Relaxed structures: amorphous Si50La33B17 oxide

A learned potential made each cell by melting and quenching, and DFT then relaxed it at 0 K.

A cell of the glass, with its volume free (B6La12O63Si18), relaxed in r2SCAN+rVV10:
99
Lattice="11.1703 0 0 0 11.1703 0 0 0 11.1703" pbc="T T T"
O 6.752 8.382 0.192
O 3.248 3.287 0.418
O 10.338 0.731 0.482
O 6.714 5.327 0.451
O 10.473 5.502 0.454
B 8.086 8.786 0.666
Si 3.372 4.853 0.922
La 1.192 7.944 0.912
O 8.319 2.452 1.085
O 1.899 5.31 1.294
La 0.888 2.971 1.491
O 1.475 0.413 1.593
Si 11.058 11.095 1.711
O 8.215 8.548 2.004
Si 10.116 5.526 2.083
O 10.934 9.565 2.112
O 4.077 0.494 2.22
O 4.413 4.833 2.159
O 2.786 9.266 2.221
La 6.575 6.911 2.289
Si 2.679 10.854 2.417
O 8.571 5.764 2.513
O 10.385 4.027 2.619
O 10.992 6.798 2.579
O 10.635 0.933 2.957
La 7.978 3.31 3.189
O 6.57 1.314 3.264
O 1.835 2.902 3.429
Si 4.994 1.064 3.468
Si 4.491 5.328 3.71
O 4.389 6.947 3.652
O 4.395 2.499 3.917
La 9.658 8.188 3.909
O 2.192 11.083 3.98
O 6.022 4.976 4.129
O 6.505 9.06 4.346
Si 10.165 0.717 4.498
Si 3.004 3.09 4.48
O 3.368 4.677 4.696
O 9.574 10.401 4.717
O 4.864 11.164 4.685
O 8.97 1.753 4.778
O 7.699 7.096 4.852
La 4.033 8.95 4.884
B 6.707 7.968 5.175
La 7.249 0.012 5.253
Si 1.869 0.672 5.362
O 0.267 0.983 5.527
O 9.345 4.411 5.635
O 2.555 2.105 5.741
O 10.432 6.578 5.842
B 9.477 5.694 6.155
O 5.757 7.744 6.151
O 7.312 3.33 6.338
O 2.393 10.766 6.415
B 8.669 3.439 6.462
La 6.125 5.424 6.596
O 2.827 8.274 6.85
O 4.625 3.721 7.134
O 1.892 4.463 7.058
O 8.553 5.931 7.221
O 6.319 0.275 7.43
O 8.165 9.994 7.432
O 9.327 2.821 7.471
Si 2.13 9.586 7.508
La 0.93 6.743 7.714
O 0.582 9.189 7.689
La 0.418 2.74 7.819
Si 3.293 4.236 7.839
B 6.989 10.382 7.997
O 3.67 5.775 8.372
La 6.767 2.263 8.579
Si 8.729 6.592 8.721
O 10.027 7.496 8.833
O 0.619 0.664 8.879
O 2.777 10.207 8.863
O 2.827 3.181 9.038
O 7.292 7.294 8.978
O 0.153 4.846 9.102
O 6.464 9.814 9.144
La 9.95 10.047 9.091
O 6.287 4.635 9.231
O 4.822 7.825 9.621
O 8.799 5.269 9.692
Si 3.64 6.727 9.705
O 8.518 1.143 9.81
Si 6.336 8.349 9.77
Si 1.727 11.045 9.805
O 2.157 7.306 9.879
O 5.071 2.041 10.031
Si 10.208 4.69 10.243
Si 3.551 2.33 10.271
B 6.526 4.995 10.427
O 2.59 1.053 10.54
O 10.227 3.067 10.563
O 0.923 9.967 10.709
O 4.058 5.8 10.977
O 8.985 9.197 10.964
Si 9.196 1.808 11.1

A cell of the glass, with its volume free (B7La11O63Si18), relaxed in r2SCAN+rVV10:
99
Lattice="11.038 0 0 0 11.038 0 0 0 11.038" pbc="T T T"
O 7.552 4.326 0.005
Si 9.495 9.014 0.017
O 7.927 9.508 0.093
O 5.61 10.772 0.059
O 3.455 7.666 0.317
Si 7.164 10.962 0.361
O 1.075 7.224 0.492
La 4.414 2.056 0.588
O 10.657 0.947 0.704
O 2.216 10.115 0.651
La 0.769 3.126 0.868
B 7.405 3.466 1.065
B 2.321 7.573 1.071
O 3.037 4.202 1.314
O 8.613 2.936 1.613
O 6.233 3.116 1.612
O 10.038 9.427 1.553
O 2.356 1.521 1.669
O 6.253 7.814 1.685
O 7.406 0.538 1.858
Si 10.584 10.969 1.915
Si 2.326 10.972 1.996
B 3.233 4.897 2.429
O 2.215 7.737 2.423
Si 8.318 1.661 2.623
O 4.422 5.668 2.612
O 0.882 10.642 2.798
Si 7.187 7.461 2.932
O 3.613 10.573 2.88
O 9.601 0.639 3.027
O 8.747 7.12 2.955
O 10.987 3.723 3.078
La 4.12 8.524 3.382
O 2.351 4.967 3.492
B 5.314 5.402 3.604
O 6.561 6.022 3.591
La 0.049 8.121 3.566
Si 0.873 4.638 4.036
O 6.746 8.662 4.008
O 8.063 2.28 4.076
La 8.786 4.836 4.14
O 11.018 5.97 4.271
O 4.971 4.645 4.669
O 2.149 8.813 4.935
O 10.047 9.201 5.407
O 1.011 3.955 5.514
La 9.037 0.593 5.557
Si 6.611 9.201 5.553
O 6.888 10.753 5.74
O 1.57 0.258 5.844
O 5.046 8.734 5.887
O 6.941 3.749 6.042
O 8.563 6.019 6.044
Si 5.552 4.644 6.2
Si 1.969 9.748 6.208
O 9.536 3.711 6.543
O 7.532 8.349 6.539
O 6.018 6.161 6.609
B 1.487 1.333 6.675
O 0.201 1.903 6.817
Si 0.123 3.574 6.794
Si 7.492 6.777 6.929
Si 10.226 9.124 7.034
Si 8.034 3.412 7.216
O 4.461 4.136 7.223
O 2.535 1.901 7.334
O 0.823 9.243 7.26
O 3.229 9.8 7.268
O 8.1 1.829 7.511
Si 4.498 8.758 7.47
O 9.502 10.472 7.549
O 9.927 7.811 7.916
O 0.719 4.329 8.075
O 4.004 7.461 8.257
O 5.608 9.436 8.432
O 7.493 4.238 8.471
La 6.043 0.728 8.555
O 7.689 6.863 8.59
La 3.219 5.145 8.835
Si 2.566 1.593 8.976
O 9.857 5.399 9.038
Si 9.275 6.86 9.052
O 1.279 0.633 9.155
O 1.488 6.983 9.202
La 9.974 0.999 9.338
B 10.911 4.487 9.346
O 3.879 0.751 9.368
La 1.899 9.359 9.638
O 5.677 2.861 9.755
O 10.532 3.213 9.827
Si 6.503 4.253 9.781
O 2.604 2.925 9.906
O 5.465 5.502 9.851
O 10.505 9.725 10.055
O 7.773 0.873 10.236
O 0.756 5.124 10.429
B 1.06 6.472 10.352
La 5.66 7.83 10.428
O 9.339 7.459 10.585
